Relaxed surfaces of InHfCr2Tl2Se8 (C2/m)

Miller indices refer to the conventional cell with roughly a = 12.8 Å, b = 7.6 Å, c = 9.0 Å, beta = 118.2°. A slab's termination, or an adsorbate's site, needn't be the most stable one. Unless it was free, the lattice is the bulk crystal's, which may come from another functional.

A (001) slab with H added as an adsorbate (8 Cr, 1 H, 4 Hf, 4 In, 32 Se and 8 Tl atoms, net moment 0.2 μB), relaxed in r2SCAN with the first 30 atoms held:
57
Lattice="7.6567 0 0 0 12.9895 0 0 0 30.4336" pbc="T T F"
Tl 3.828 6.37 6.546
Tl 0 12.865 6.546
Se 1.871 0.926 8.674
Se 5.786 0.926 8.674
Se 1.957 7.421 8.674
Se 5.699 7.421 8.674
Se 0 4.365 8.848
Se 3.828 4.404 8.822
Se 0 10.899 8.822
Se 3.828 10.86 8.848
In 3.828 2.125 10.144
In 0 8.62 10.144
Hf 0 2.048 10.188
Hf 3.828 8.543 10.188
Cr 1.949 5.376 10.251
Cr 5.708 5.376 10.251
Cr 1.88 11.871 10.251
Cr 5.777 11.871 10.251
Se 0 6.364 11.596
Se 3.828 12.859 11.596
Se 1.866 3.283 11.73
Se 5.791 3.283 11.73
Se 3.828 6.374 11.706
Se 1.962 9.777 11.73
Se 5.695 9.777 11.73
Se 0 12.868 11.706
Tl 3.828 2.048 13.916
Tl 0 8.542 13.916
Tl 0 4.338 14.018
Tl 3.828 10.833 14.018
Se 3.828 6.668 16.175
Se 1.845 9.647 16.245
Se 5.811 9.647 16.245
Se 0 0.024 16.287
Se 1.995 3.126 16.3
Se 5.662 3.126 16.3
Se 3.828 0.043 16.38
Se 0 6.557 16.377
Cr 1.828 0.984 17.737
Cr 5.829 0.984 17.737
Hf 3.828 4.637 17.669
Cr 1.919 7.576 17.733
Cr 5.738 7.576 17.733
In 0 4.27 17.796
Hf 0 10.826 17.819
In 3.828 10.782 17.793
Se 3.828 2.095 18.994
Se 0 2.003 19.186
Se 0 8.534 19.163
Se 3.828 8.538 19.151
Se 1.958 5.502 19.287
Se 5.699 5.502 19.287
Se 1.877 11.965 19.321
Se 5.78 11.965 19.321
H 3.828 1.983 20.462
Tl 3.828 6.591 21.405
Tl 0 12.954 21.432

A (001) slab with OH added as an adsorbate (8 Cr, 1 H, 4 Hf, 4 In, 1 O, 32 Se and 8 Tl atoms, net moment 0.2 μB), relaxed in r2SCAN with the first 30 atoms held:
58
Lattice="7.6567 0 0 0 12.9895 0 0 0 30.4336" pbc="T T F"
Tl 3.828 6.37 6.546
Tl 0 12.865 6.546
Se 1.871 0.926 8.674
Se 5.786 0.926 8.674
Se 1.957 7.421 8.674
Se 5.699 7.421 8.674
Se 0 4.365 8.848
Se 3.828 4.404 8.822
Se 0 10.899 8.822
Se 3.828 10.86 8.848
In 3.828 2.125 10.144
In 0 8.62 10.144
Hf 0 2.048 10.188
Hf 3.828 8.543 10.188
Cr 1.949 5.376 10.251
Cr 5.708 5.376 10.251
Cr 1.88 11.871 10.251
Cr 5.777 11.871 10.251
Se 0 6.364 11.596
Se 3.828 12.859 11.596
Se 1.866 3.283 11.73
Se 5.791 3.283 11.73
Se 3.828 6.374 11.706
Se 1.962 9.777 11.73
Se 5.695 9.777 11.73
Se 0 12.868 11.706
Tl 3.828 2.048 13.916
Tl 0 8.542 13.916
Tl 0 4.338 14.018
Tl 3.828 10.833 14.018
Se 0.003 0.196 16.186
Se 3.831 6.5 16.246
Se 1.985 3.159 16.262
Se 5.677 3.158 16.261
Se 1.815 9.631 16.31
Se 5.847 9.632 16.309
Se 3.832 0.073 16.388
Se 0.004 6.517 16.351
Cr 2.002 7.471 17.696
Cr 5.662 7.472 17.695
Hf 0.002 11.17 17.686
Cr 1.915 1.094 17.75
Cr 5.748 1.094 17.75
In 0.003 4.285 17.816
Hf 3.831 4.352 17.816
In 3.831 10.779 17.797
Se 0.004 8.552 18.907
Se 3.832 8.5 19.141
Se 0.003 2.045 19.179
Se 3.832 2.06 19.174
Se 1.954 5.503 19.325
Se 5.71 5.503 19.324
Se 1.878 12.003 19.299
Se 5.784 12.003 19.299
O 0.001 8.285 20.723
H 0.013 7.318 20.798
Tl 0.004 0.047 21.439
Tl 3.837 6.593 21.448

A (001) slab (8 Cr, 4 Hf, 4 In, 32 Se and 8 Tl atoms), relaxed in r2SCAN with the first 30 atoms held:
56
Lattice="7.6567 0 0 0 12.9895 0 0 0 30.4336" pbc="T T F"
Tl 3.828 6.37 6.546
Tl 0 12.865 6.546
Se 1.871 0.926 8.674
Se 5.786 0.926 8.674
Se 1.957 7.421 8.674
Se 5.699 7.421 8.674
Se 0 4.365 8.848
Se 3.828 4.404 8.822
Se 0 10.899 8.822
Se 3.828 10.86 8.848
In 3.828 2.125 10.144
In 0 8.62 10.144
Hf 0 2.048 10.188
Hf 3.828 8.543 10.188
Cr 1.949 5.376 10.251
Cr 5.708 5.376 10.251
Cr 1.88 11.871 10.251
Cr 5.777 11.871 10.251
Se 0 6.364 11.596
Se 3.828 12.859 11.596
Se 1.866 3.283 11.73
Se 5.791 3.283 11.73
Se 3.828 6.374 11.706
Se 1.962 9.777 11.73
Se 5.695 9.777 11.73
Se 0 12.868 11.706
Tl 3.828 2.048 13.916
Tl 0 8.542 13.916
Tl 0 4.338 14.018
Tl 3.828 10.833 14.018
Se 0.001 0.012 16.227
Se 1.96 3.101 16.2
Se 5.697 3.101 16.2
Se 3.829 6.505 16.221
Se 1.864 9.594 16.198
Se 5.794 9.594 16.198
Se 3.829 0.021 16.334
Se 0.001 6.515 16.329
Cr 1.878 1.01 17.685
Cr 5.78 1.009 17.685
Hf 3.829 4.342 17.738
Cr 1.95 7.502 17.68
Cr 5.708 7.503 17.68
Hf 0 10.837 17.745
In 0 4.26 17.789
In 3.829 10.748 17.773
Se 0.001 1.984 19.112
Se 3.829 2.022 19.081
Se 0.001 8.515 19.078
Se 3.829 8.476 19.107
Se 1.957 5.457 19.256
Se 5.7 5.457 19.256
Se 1.876 11.948 19.257
Se 5.782 11.948 19.257
Tl 0 0.006 21.383
Tl 3.828 6.508 21.382
